Relaxed structures from a DFT study of Te on As's site at the antiphase boundary on (110) in AlAs (F-43m)

They can include metastable forms and reference structures, such as a clean host or a free molecule. Learned potentials proposed many of the starting structures, and made any amorphous part.

A guest at one site (Al108As107Te, charge +1), relaxed in r2SCAN:
216
Lattice="0 11.3577 0 -12.0466 0 0 0 0 36.3408" pbc="T T T"
Al -10.039 3.066 0.855
Al -6.023 3.06 0.878
Al -2.009 3.06 0.878
As -8.03 4.479 0.874
As -4.016 4.475 0.872
As -0.002 4.478 0.874
Al -10.039 8.741 0.883
Al -6.02 8.742 0.878
Al -2.013 8.742 0.878
As -8.031 10.157 0.874
As -4.016 10.161 0.873
As -0.002 10.156 0.874
Al -8.015 0.221 2.86
Al -4.016 0.213 2.87
Al -0.017 0.221 2.86
As -10.039 1.623 2.875
As -6.018 1.639 2.907
As -2.015 1.639 2.906
Al -8.022 5.917 2.853
Al -4.016 5.892 2.863
Al -0.01 5.917 2.853
As -10.039 7.319 2.91
As -6.013 7.32 2.901
As -2.019 7.32 2.901
Al -10.04 3.2 4.731
As -8.026 10.142 4.848
As -0.006 10.142 4.848
Al -6.014 3.077 4.898
Al -2.018 3.077 4.898
As -8.005 4.513 4.863
As -4.016 4.49 4.872
As -0.027 4.513 4.863
Al -10.039 8.739 4.921
Al -6.009 8.737 4.911
Al -2.023 8.737 4.911
As -4.016 10.164 4.875
Te -10.04 1.554 6.917
As -5.997 1.567 6.887
As -2.036 1.567 6.887
As -10.039 7.221 6.894
As -6.02 7.219 6.892
As -2.011 7.219 6.892
Al -4.017 0.074 6.984
Al -8.031 5.767 6.985
Al -4.016 5.753 6.985
Al 0 5.767 6.985
Al -7.849 11.309 6.982
Al -0.184 11.309 6.982
Al -7.991 4.211 8.993
Al -4.016 4.175 8.976
Al -0.041 4.211 8.993
Al -8.013 9.812 9.015
Al -0.02 9.812 9.015
Al -4.016 9.852 8.977
As -6.021 2.706 9.07
As -2.011 2.706 9.07
As -10.04 8.387 9.061
As -6.007 8.368 9.072
As -2.026 8.368 9.072
As -10.039 2.81 9.236
Al -6.017 1.177 11.043
Al -2.014 1.177 11.043
Al -10.04 6.865 11.045
Al -10.039 1.153 11.107
As -4.016 5.436 11.085
As -8.027 5.466 11.097
As -0.005 5.466 11.097
Al -6.009 6.854 11.051
Al -2.023 6.854 11.052
As -8.025 11.127 11.084
As -4.016 11.125 11.078
As -0.006 11.127 11.084
As -6.024 2.617 13.039
As -2.008 2.617 13.039
As -10.039 8.301 13.041
As -6.019 8.3 13.042
As -2.013 8.3 13.042
As -10.039 2.629 13.065
Al -8.025 4.038 13.088
Al -4.016 4.031 13.086
Al -0.007 4.038 13.088
Al -8.029 9.711 13.086
Al -4.016 9.719 13.084
Al -0.003 9.711 13.086
Al -10.039 1.194 15.081
Al -6.024 1.198 15.066
Al -2.008 1.198 15.066
As -8.03 5.462 15.075
As -4.016 5.458 15.072
As -0.002 5.462 15.075
Al -10.039 6.877 15.065
Al -6.021 6.878 15.067
Al -2.011 6.877 15.067
As -8.031 11.138 15.073
As -4.016 11.141 15.073
As -0.001 11.138 15.073
As -10.039 2.622 17.078
As -6.024 2.62 17.071
As -2.008 2.62 17.071
Al -8.03 4.039 17.079
Al -4.016 4.038 17.077
Al -0.002 4.039 17.079
As -10.039 8.298 17.07
As -6.023 8.299 17.071
As -2.009 8.299 17.071
Al -8.031 9.716 17.077
Al -4.016 9.718 17.077
Al -0.001 9.716 17.077
Al -10.039 1.198 19.093
Al -6.024 1.199 19.089
Al -2.008 1.199 19.089
As -8.031 5.462 19.069
As -4.016 5.461 19.068
As -0.001 5.462 19.069
Al -10.039 6.878 19.089
Al -6.023 6.878 19.089
Al -2.009 6.878 19.089
As -8.031 11.14 19.068
As -4.016 11.141 19.068
As -0.001 11.14 19.068
As -10.039 2.622 21.102
As -6.024 2.622 21.1
As -2.008 2.622 21.1
Al -8.031 4.037 21.068
Al -4.016 4.036 21.067
Al -0.001 4.037 21.068
As -10.039 8.301 21.1
As -6.023 8.301 21.1
As -2.009 8.301 21.1
Al -8.031 9.715 21.067
Al -4.016 9.716 21.067
Al -0.001 9.715 21.067
Al -10.039 1.179 23.106
Al -6.024 1.179 23.104
Al -2.008 1.179 23.104
As -8.031 5.455 23.054
As -4.016 5.455 23.053
As -0.001 5.455 23.054
Al -10.039 6.858 23.105
Al -6.024 6.858 23.105
Al -2.008 6.858 23.105
As -8.031 11.134 23.053
As -4.016 11.134 23.053
As 0 11.134 23.053
As -10.039 2.716 25.062
As -6.024 2.716 25.062
As -2.008 2.716 25.062
As -10.039 8.395 25.062
As -6.024 8.395 25.062
As -2.008 8.395 25.062
Al -8.031 4.174 25.154
Al -4.016 4.174 25.154
Al 0 4.174 25.154
Al -8.031 9.853 25.154
Al -4.016 9.853 25.154
Al -0.001 9.853 25.154
Al -8.031 0.087 27.131
Al -4.016 0.087 27.131
Al -0.001 0.087 27.131
Al -8.031 5.766 27.131
Al -4.016 5.766 27.131
Al -0.001 5.766 27.131
As -10.039 1.545 27.223
As -6.024 1.545 27.224
As -2.008 1.545 27.224
As -10.039 7.224 27.224
As -6.024 7.224 27.224
As -2.008 7.224 27.224
Al -10.039 3.082 29.178
Al -6.024 3.082 29.18
Al -2.008 3.082 29.18
As -8.032 4.485 29.233
As -4.016 4.484 29.233
As 0 4.485 29.233
Al -10.039 8.761 29.181
Al -6.024 8.761 29.18
Al -2.009 8.761 29.18
As -8.031 10.163 29.233
As -4.016 10.164 29.233
As -0.001 10.163 29.233
Al -8.031 0.224 31.217
Al -4.016 0.224 31.218
Al -0.001 0.224 31.218
As -10.039 1.638 31.183
As -6.024 1.639 31.186
As -2.008 1.639 31.186
Al -8.031 5.904 31.217
Al -4.016 5.903 31.217
Al -0.001 5.904 31.217
As -10.039 7.318 31.187
As -6.023 7.318 31.186
As -2.009 7.318 31.186
Al -10.039 3.063 33.189
Al -6.024 3.062 33.195
Al -2.008 3.063 33.195
As -8.032 4.479 33.218
As -4.016 4.478 33.218
As 0 4.479 33.218
Al -10.039 8.74 33.198
Al -6.023 8.74 33.196
Al -2.009 8.74 33.196
As -8.031 10.155 33.218
As -4.016 10.157 33.218
As -0.001 10.155 33.218
Al -8.03 0.22 35.207
Al -4.016 0.223 35.208
Al -0.002 0.22 35.207
As -10.039 1.637 35.204
As -6.024 1.641 35.214
As -2.008 1.641 35.214
Al -8.031 5.902 35.208
Al -4.016 5.9 35.209
Al -0.001 5.902 35.208
As -10.039 7.32 35.219
As -6.023 7.32 35.216
As -2.009 7.32 35.216

A guest at one site (Al108As107Te, charge +1), relaxed in r2SCAN:
216
Lattice="0 11.3577 0 -12.0466 0 0 0 0 36.3408" pbc="T T T"
As -0.001 4.462 0.845
Al -6.024 3.049 0.886
Al -10.024 3.058 0.877
Al -2.024 3.058 0.877
As -8.026 4.476 0.872
As -4.022 4.476 0.872
Al -6.024 8.724 0.88
Al -10.03 8.751 0.87
Al -2.018 8.751 0.87
As -8.02 10.154 0.866
As -4.028 10.154 0.866
As -0.001 10.157 0.877
Al -0.001 6.022 2.702
Al -8.015 0.197 2.867
Al -4.033 0.197 2.867
Al -0.001 0.203 2.88
As -10.029 1.613 2.891
As -6.024 1.638 2.918
As -2.019 1.613 2.891
Al -8.023 5.892 2.861
Al -4.025 5.892 2.861
As -10.013 7.342 2.909
As -6.024 7.316 2.918
As -2.035 7.342 2.909
Al -9.856 2.941 4.934
Al -2.192 2.941 4.934
Al -6.024 3.068 4.929
As -8.007 4.505 4.883
As -4.041 4.505 4.883
Te -0.001 4.479 4.889
Al -6.024 8.747 4.929
Al -10.038 8.768 4.929
Al -2.01 8.768 4.929
As -8.026 10.161 4.878
As -4.021 10.161 4.878
As -0.001 10.163 4.881
As -10.028 1.506 6.928
As -6.024 1.546 6.898
As -2.02 1.506 6.928
As -6.024 7.225 6.902
As -10.015 7.253 6.911
As -2.032 7.253 6.912
Al -8.008 0.056 6.999
Al -4.041 0.056 7
Al -0.001 0.06 6.994
Al -8.024 5.759 7.01
Al -4.023 5.759 7.01
Al 0 5.889 7.181
Al -8.024 4.174 8.988
Al -4.023 4.174 8.988
Al 0 4.155 9.026
Al -8.016 9.851 8.996
Al -4.033 9.851 8.996
Al -0.001 9.858 8.995
As -10.031 2.713 9.072
As -6.024 2.708 9.068
As -2.016 2.713 9.072
As -10.033 8.407 9.087
As -6.024 8.377 9.078
As -2.016 8.407 9.087
Al -10.038 1.179 11.048
Al -6.024 1.184 11.045
Al -2.01 1.179 11.048
Al -10.035 6.858 11.048
Al -6.024 6.851 11.047
Al -2.012 6.858 11.048
As -8.033 5.449 11.084
As -4.015 5.449 11.084
As -0.001 5.455 11.102
As -8.029 11.137 11.085
As -4.018 11.137 11.085
As 0 11.138 11.086
As -10.039 2.623 13.041
As -6.024 2.625 13.04
As -2.008 2.623 13.041
As -10.039 8.303 13.039
As -6.024 8.301 13.036
As -2.009 8.303 13.039
Al -8.032 4.037 13.084
Al -4.016 4.037 13.084
Al 0 4.035 13.095
Al -8.03 9.718 13.081
Al -4.017 9.718 13.081
Al 0 9.717 13.082
Al -10.039 1.199 15.063
Al -6.024 1.201 15.062
Al -2.009 1.199 15.063
As -8.031 5.464 15.071
As -4.016 5.464 15.071
As 0 5.465 15.077
Al -10.039 6.88 15.064
Al -6.024 6.88 15.062
Al -2.009 6.88 15.063
As -8.031 11.141 15.071
As -4.017 11.141 15.071
As 0 11.141 15.071
As -10.039 2.622 17.068
As -6.024 2.623 17.068
As -2.008 2.622 17.068
Al -8.031 4.041 17.073
Al -4.016 4.041 17.073
Al 0 4.04 17.077
As -10.039 8.302 17.069
As -6.024 8.301 17.068
As -2.008 8.302 17.069
Al -8.031 9.72 17.074
Al -4.016 9.72 17.074
Al 0 9.719 17.074
Al -10.039 1.201 19.085
Al -6.024 1.201 19.085
Al -2.008 1.201 19.085
As -8.032 5.464 19.066
As -4.016 5.464 19.066
As 0 5.464 19.068
Al -10.039 6.88 19.085
Al -6.024 6.88 19.085
Al -2.008 6.88 19.085
As -8.031 11.143 19.066
As -4.016 11.143 19.066
As 0 11.143 19.066
As -10.039 2.624 21.098
As -6.024 2.624 21.098
As -2.008 2.624 21.098
Al -8.032 4.039 21.063
Al -4.016 4.039 21.063
Al 0 4.039 21.064
As -10.039 8.303 21.098
As -6.024 8.303 21.098
As -2.008 8.303 21.098
Al -8.031 9.718 21.063
Al -4.016 9.718 21.063
Al 0 9.718 21.064
Al -10.039 1.18 23.1
Al -6.024 1.181 23.1
Al -2.008 1.181 23.1
As -8.032 5.457 23.051
As -4.016 5.457 23.051
As 0 5.457 23.051
Al -10.039 6.86 23.1
Al -6.024 6.859 23.1
Al -2.008 6.86 23.1
As -8.031 11.136 23.051
As -4.016 11.136 23.051
As 0 11.136 23.051
As -10.039 2.717 25.059
As -6.024 2.718 25.059
As -2.008 2.717 25.059
Al 0 4.175 25.15
As -10.039 8.397 25.059
As -6.024 8.396 25.059
As -2.008 8.397 25.059
Al -8.032 4.175 25.15
Al -4.016 4.175 25.15
Al -8.031 9.854 25.15
Al -4.016 9.854 25.15
Al 0 9.854 25.151
Al -8.031 0.088 27.127
Al -4.016 0.088 27.127
Al 0 0.088 27.128
Al -8.032 5.767 27.127
Al -4.016 5.767 27.127
Al 0 5.767 27.125
As -10.039 1.545 27.221
As -6.024 1.546 27.221
As -2.008 1.545 27.221
As -10.039 7.224 27.221
As -6.024 7.224 27.221
As -2.008 7.224 27.221
Al -10.039 3.081 29.176
Al -6.024 3.082 29.177
Al -2.009 3.081 29.176
As -8.032 4.484 29.23
As -4.016 4.485 29.23
As 0 4.484 29.227
Al -10.039 8.761 29.176
Al -6.024 8.76 29.176
Al -2.009 8.761 29.176
As -8.031 10.163 29.23
As -4.016 10.163 29.23
As -0.001 10.163 29.231
Al -8.031 0.223 31.214
Al -4.017 0.223 31.214
Al -0.001 0.222 31.216
As -10.039 1.637 31.184
As -6.024 1.639 31.184
As -2.009 1.637 31.184
Al -8.032 5.903 31.214
Al -4.016 5.903 31.214
Al -0.001 5.903 31.208
As -10.039 7.318 31.184
As -6.024 7.317 31.184
As -2.008 7.318 31.184
Al -10.038 3.059 33.192
Al -6.024 3.062 33.193
Al -2.01 3.059 33.192
As -8.033 4.476 33.215
As -4.015 4.476 33.215
As -0.001 4.473 33.205
Al -10.039 8.74 33.193
Al -6.024 8.739 33.194
Al -2.009 8.74 33.193
As -8.031 10.156 33.216
As -4.016 10.156 33.216
As -0.001 10.156 33.22
Al -8.027 0.221 35.205
Al -4.02 0.221 35.205
Al -0.001 0.22 35.21
As -10.039 1.638 35.215
As -6.024 1.643 35.214
As -2.009 1.638 35.215
Al -8.031 5.897 35.204
Al -4.017 5.897 35.204
Al -0.001 5.901 35.184
As -10.039 7.318 35.215
As -6.024 7.313 35.213
As -2.009 7.318 35.215

A guest at one site (Al108As107Te, charge +1), relaxed in r2SCAN:
216
Lattice="0 11.3577 0 -12.0466 0 0 0 0 36.3408" pbc="T T T"
Al -10.039 3.18 0.711
Al -6.014 3.048 0.879
Al -2.018 3.048 0.879
As -8.003 4.501 0.874
As -4.016 4.475 0.882
As -0.029 4.501 0.874
Al -10.039 8.715 0.895
Al -6.007 8.71 0.884
Al -2.025 8.71 0.884
As -8.022 10.126 0.853
As -0.01 10.126 0.853
As -4.016 10.152 0.882
Al -7.853 0.082 2.886
Al -0.178 0.082 2.886
Al -4.016 0.204 2.888
Te -10.039 1.639 2.932
As -5.999 1.653 2.925
As -2.033 1.653 2.925
Al -8.031 5.908 2.888
Al -4.016 5.887 2.887
Al -0.001 5.908 2.888
As -10.039 7.316 2.924
As -6.019 7.314 2.924
As -2.013 7.314 2.924
As -8.003 4.51 4.896
As -4.016 4.484 4.888
As -0.029 4.51 4.896
Al -10.039 8.737 4.939
As -8.021 10.136 4.917
As -0.01 10.136 4.917
As -4.016 10.161 4.889
Al -6.014 3.07 4.958
Al -2.018 3.07 4.958
Al -6.007 8.732 4.95
Al -2.025 8.732 4.95
Al -10.039 3.21 5.136
As -10.039 1.542 6.946
As -6.017 1.545 6.912
As -2.014 1.545 6.912
As -10.039 7.224 6.909
As -6.013 7.221 6.918
As -2.019 7.221 6.918
Al -8.018 0.088 7.012
Al -4.016 0.076 7.002
Al -0.014 0.088 7.012
Al -4.016 5.749 7.008
Al -8.022 5.776 7.018
Al -0.01 5.776 7.018
Al -8.03 4.176 8.992
Al -4.016 4.17 8.99
Al -0.002 4.176 8.992
Al -8.032 9.853 8.989
Al -4.016 9.857 8.99
Al 0 9.853 8.989
As -10.039 2.72 9.101
As -6.025 2.714 9.076
As -2.007 2.714 9.076
As -10.039 8.396 9.072
As -6.021 8.398 9.076
As -2.01 8.398 9.076
Al -6.024 1.179 11.044
Al -2.008 1.179 11.044
Al -10.039 6.86 11.042
Al -6.022 6.861 11.043
Al -2.01 6.861 11.043
Al -10.039 1.175 11.058
As -8.031 5.458 11.084
As -4.016 5.456 11.081
As -0.001 5.458 11.084
As -8.031 11.132 11.084
As -4.016 11.136 11.084
As -0.001 11.132 11.084
As -10.039 2.626 13.043
As -6.024 2.625 13.036
As -2.008 2.625 13.036
As -10.039 8.303 13.037
As -6.023 8.303 13.038
As -2.009 8.303 13.038
Al -8.031 4.04 13.079
Al -4.016 4.04 13.078
Al -0.001 4.04 13.079
Al -8.031 9.716 13.08
Al -4.016 9.718 13.079
Al -0.001 9.716 13.08
Al -10.039 1.201 15.062
Al -6.024 1.202 15.058
Al -2.008 1.202 15.058
As -8.031 5.464 15.069
As -4.016 5.463 15.068
As -0.001 5.464 15.069
Al -10.039 6.88 15.059
Al -6.023 6.88 15.059
Al -2.009 6.88 15.059
As -8.031 11.143 15.068
As -4.016 11.143 15.068
As -0.001 11.143 15.068
As -10.039 2.623 17.068
As -6.024 2.623 17.066
As -2.008 2.623 17.066
Al -8.031 4.041 17.07
Al -4.016 4.041 17.069
Al -0.001 4.041 17.069
As -10.039 8.302 17.066
As -6.023 8.302 17.066
As -2.008 8.302 17.066
Al -8.031 9.72 17.069
Al -4.016 9.72 17.069
Al -0.001 9.72 17.069
Al -10.039 1.201 19.081
Al -6.024 1.201 19.08
Al -2.008 1.201 19.08
As -8.031 5.464 19.063
As -4.016 5.464 19.063
As 0 5.464 19.063
Al -10.039 6.88 19.08
Al -6.023 6.88 19.08
Al -2.008 6.88 19.08
As -8.031 11.143 19.063
As -4.016 11.143 19.063
As 0 11.143 19.063
As -10.039 2.624 21.095
As -6.024 2.624 21.095
As -2.008 2.624 21.095
Al -8.031 4.039 21.059
Al -4.016 4.039 21.059
Al 0 4.039 21.059
As -10.039 8.303 21.095
As -6.024 8.303 21.095
As -2.008 8.303 21.095
Al -8.031 9.717 21.059
Al -4.016 9.718 21.059
Al -0.001 9.717 21.059
As -8.031 5.457 23.048
As -4.016 5.456 23.048
As 0 5.457 23.048
As -8.031 11.135 23.048
As -4.016 11.135 23.048
As 0 11.135 23.048
Al -10.039 1.18 23.095
Al -6.024 1.18 23.095
Al -2.008 1.18 23.095
Al -10.039 6.859 23.096
Al -6.024 6.859 23.095
Al -2.008 6.859 23.095
As -10.039 2.717 25.054
As -6.024 2.717 25.056
As -2.008 2.717 25.056
Al -8.031 4.175 25.146
Al -4.016 4.174 25.146
Al 0 4.175 25.146
As -10.039 8.396 25.056
As -6.023 8.396 25.056
As -2.008 8.396 25.056
Al -8.031 9.853 25.146
Al -4.016 9.854 25.146
Al -0.001 9.853 25.146
Al -8.031 0.087 27.123
Al -4.016 0.087 27.123
Al -0.001 0.087 27.123
Al -8.031 5.766 27.122
Al -4.016 5.765 27.122
Al -0.001 5.766 27.122
As -10.039 1.544 27.215
As -6.024 1.545 27.218
As -2.008 1.545 27.218
As -10.039 7.223 27.218
As -6.023 7.223 27.217
As -2.009 7.223 27.217
Al -10.039 3.082 29.165
Al -6.024 3.081 29.171
Al -2.008 3.081 29.171
As -8.031 4.484 29.227
As -4.016 4.483 29.227
As 0 4.484 29.227
Al -10.039 8.758 29.173
Al -6.023 8.758 29.171
Al -2.009 8.758 29.171
As -8.031 10.16 29.226
As -4.016 10.162 29.227
As -0.001 10.16 29.226
Al -8.03 0.22 31.209
Al -4.016 0.223 31.21
Al -0.002 0.22 31.208
As -10.039 1.633 31.168
As -6.025 1.637 31.18
As -2.007 1.637 31.18
Al -8.031 5.901 31.21
Al -4.016 5.9 31.211
Al -0.001 5.902 31.21
As -10.039 7.316 31.184
As -6.023 7.316 31.181
As -2.009 7.316 31.181
Al -10.039 3.061 33.165
Al -6.023 3.056 33.187
Al -2.009 3.056 33.187
As -8.031 4.475 33.214
As -4.016 4.47 33.211
As -0.001 4.475 33.214
Al -10.039 8.738 33.193
Al -6.019 8.738 33.188
Al -2.013 8.738 33.188
As -8.031 10.153 33.214
As -4.016 10.158 33.213
As -0.001 10.153 33.214
Al -8.015 0.217 35.202
Al -4.016 0.208 35.212
Al -0.017 0.217 35.202
As -10.039 1.623 35.182
As -6.018 1.637 35.213
As -2.014 1.637 35.213
Al -8.021 5.91 35.195
Al -4.016 5.882 35.205
Al -0.011 5.91 35.195
As -10.039 7.316 35.216
As -6.012 7.315 35.206
As -2.02 7.315 35.206

A guest at one site (Al108As107Te, charge +1), relaxed in r2SCAN:
216
Lattice="0 11.3577 0 -12.0466 0 0 0 0 36.3408" pbc="T T T"
Al -9.861 2.919 0.907
Al -2.185 2.919 0.906
Al -6.024 3.041 0.905
As -8.007 4.491 0.89
As -4.04 4.491 0.89
Te 0 4.478 0.891
Al -10.038 8.745 0.905
Al -6.023 8.723 0.905
Al -2.009 8.745 0.905
As -8.026 10.151 0.89
As -4.021 10.151 0.89
As 0 10.153 0.89
Al -8.013 0.194 2.907
Al -4.033 0.194 2.907
Al 0 0.2 2.897
As -6.023 1.636 2.931
Al -8.021 5.89 2.914
Al -4.025 5.89 2.914
As -10.009 7.344 2.942
As -6.023 7.316 2.932
As -2.038 7.344 2.942
As -10.029 1.609 2.958
As -2.018 1.609 2.958
Al 0 6.027 3.086
Al -6.023 3.069 4.949
As -8.025 4.483 4.899
As -4.021 4.483 4.899
As 0 4.465 4.927
As -8.018 10.162 4.905
As -4.029 10.163 4.905
As 0 10.163 4.896
Al -10.021 3.076 4.958
Al -2.025 3.076 4.958
Al -6.023 8.744 4.956
Al -10.028 8.773 4.967
Al -2.019 8.773 4.967
As -10.038 1.543 6.91
As -6.023 1.548 6.912
As -2.009 1.543 6.91
As -10.038 7.225 6.91
As -6.023 7.218 6.912
As -2.009 7.225 6.91
Al -8.026 0.088 7.01
Al -4.02 0.088 7.01
Al 0 0.087 7.005
Al -8.031 5.764 7.01
Al -4.015 5.764 7.009
Al 0 5.77 7.029
Al -8.032 4.175 8.987
Al -4.015 4.175 8.987
Al 0 4.172 8.997
Al -8.03 9.854 8.986
Al -4.016 9.854 8.986
Al 0 9.854 8.984
As -10.038 2.716 9.073
As -6.023 2.72 9.074
As -2.008 2.716 9.073
As -10.039 8.396 9.073
As -6.023 8.395 9.072
As -2.008 8.396 9.073
Al -10.039 1.179 11.039
Al -6.023 1.181 11.038
Al -2.008 1.179 11.039
Al -10.039 6.86 11.04
Al -6.023 6.859 11.039
Al -2.008 6.859 11.04
As -8.031 5.457 11.081
As -4.015 5.457 11.081
As 0 5.457 11.087
As -8.03 11.135 11.081
As -4.016 11.135 11.081
As 0 11.134 11.08
As -10.039 2.624 13.034
As -6.023 2.625 13.034
As -2.008 2.624 13.034
As -10.039 8.304 13.034
As -6.023 8.303 13.034
As -2.008 8.304 13.034
Al -8.031 4.039 13.075
Al -4.015 4.039 13.075
Al 0 4.038 13.078
Al -8.031 9.718 13.075
Al -4.016 9.718 13.075
Al 0 9.718 13.074
Al -10.039 1.201 15.054
Al -6.023 1.201 15.054
Al -2.008 1.201 15.054
As -8.031 5.464 15.066
As -4.015 5.464 15.066
As 0 5.464 15.067
Al -10.039 6.88 15.054
Al -6.023 6.88 15.054
Al -2.008 6.88 15.054
As -8.031 11.143 15.066
As -4.016 11.143 15.066
As 0 11.143 15.065
As -10.039 2.623 17.063
As -6.023 2.623 17.063
As -2.008 2.623 17.063
Al -8.031 4.041 17.065
Al -4.015 4.041 17.065
Al 0 4.041 17.065
As -10.039 8.302 17.063
As -6.023 8.301 17.063
As -2.008 8.302 17.063
Al -8.031 9.72 17.065
Al -4.016 9.72 17.065
Al 0 9.72 17.064
Al -10.039 1.201 19.076
Al -6.023 1.201 19.076
Al -2.008 1.201 19.076
As -8.031 5.464 19.06
As -4.015 5.464 19.06
As 0 5.464 19.06
Al -10.039 6.88 19.076
Al -6.023 6.88 19.076
Al -2.008 6.88 19.076
As -8.031 11.143 19.06
As -4.016 11.143 19.06
As 0 11.143 19.06
As -10.039 2.624 21.092
As -6.023 2.625 21.092
As -2.008 2.624 21.092
Al -8.031 4.039 21.054
Al -4.015 4.039 21.054
Al 0 4.039 21.054
As -10.039 8.303 21.092
As -6.023 8.303 21.092
As -2.008 8.303 21.092
Al -8.031 9.718 21.054
Al -4.016 9.718 21.054
Al 0 9.718 21.055
As -8.031 5.456 23.045
As -4.015 5.456 23.045
As 0 5.457 23.043
As -8.031 11.135 23.045
As -4.016 11.135 23.045
As 0 11.136 23.045
Al -10.039 1.18 23.091
Al -6.023 1.181 23.091
Al -2.008 1.18 23.091
Al -10.039 6.859 23.09
Al -6.023 6.859 23.091
Al -2.008 6.859 23.09
As -10.039 2.717 25.053
As -6.023 2.718 25.053
As -2.008 2.717 25.053
Al -8.031 4.175 25.142
Al -4.015 4.175 25.142
Al 0 4.174 25.139
As -10.039 8.397 25.052
As -6.023 8.396 25.053
As -2.008 8.397 25.052
Al -8.03 9.854 25.141
Al -4.016 9.854 25.141
Al 0 9.854 25.142
Al -8.03 0.087 27.118
Al -4.017 0.087 27.118
Al 0 0.086 27.12
Al -8.031 5.767 27.118
Al -4.015 5.767 27.118
Al 0 5.768 27.112
As -10.038 1.543 27.215
As -6.023 1.545 27.215
As -2.008 1.543 27.214
As -10.039 7.225 27.214
As -6.023 7.224 27.215
As -2.008 7.225 27.214
Al -10.037 3.078 29.167
Al -6.023 3.082 29.167
Al -2.009 3.078 29.167
As -8.032 4.483 29.223
As -4.015 4.483 29.223
As 0 4.479 29.212
Al -10.038 8.761 29.167
Al -6.023 8.759 29.169
Al -2.008 8.761 29.167
As -8.03 10.163 29.225
As -4.016 10.163 29.225
As 0 10.163 29.228
Al -8.027 0.223 31.206
Al -4.02 0.223 31.206
Al 0 0.222 31.211
As -10.038 1.636 31.181
As -6.023 1.641 31.179
As -2.009 1.637 31.181
Al -8.03 5.899 31.205
Al -4.016 5.899 31.205
Al 0 5.903 31.184
As -10.038 7.316 31.179
As -6.023 7.312 31.177
As -2.009 7.316 31.179
Al -6.023 3.048 33.196
Al -10.023 3.057 33.187
Al -2.024 3.057 33.188
As -8.025 4.475 33.213
As -4.021 4.475 33.213
As 0 4.462 33.184
Al -6.023 8.723 33.19
Al -10.029 8.751 33.179
Al -2.018 8.751 33.179
As -8.019 10.154 33.207
As -4.028 10.154 33.207
As 0 10.155 33.216
Al 0 6.022 35.038
Al -8.014 0.192 35.211
Al -4.033 0.192 35.211
Al 0 0.197 35.221
As -10.029 1.611 35.198
As -6.024 1.636 35.224
As -2.018 1.611 35.198
Al -8.022 5.887 35.204
Al -4.025 5.887 35.204
As -10.01 7.344 35.214
As -6.023 7.316 35.223
As -2.036 7.343 35.214
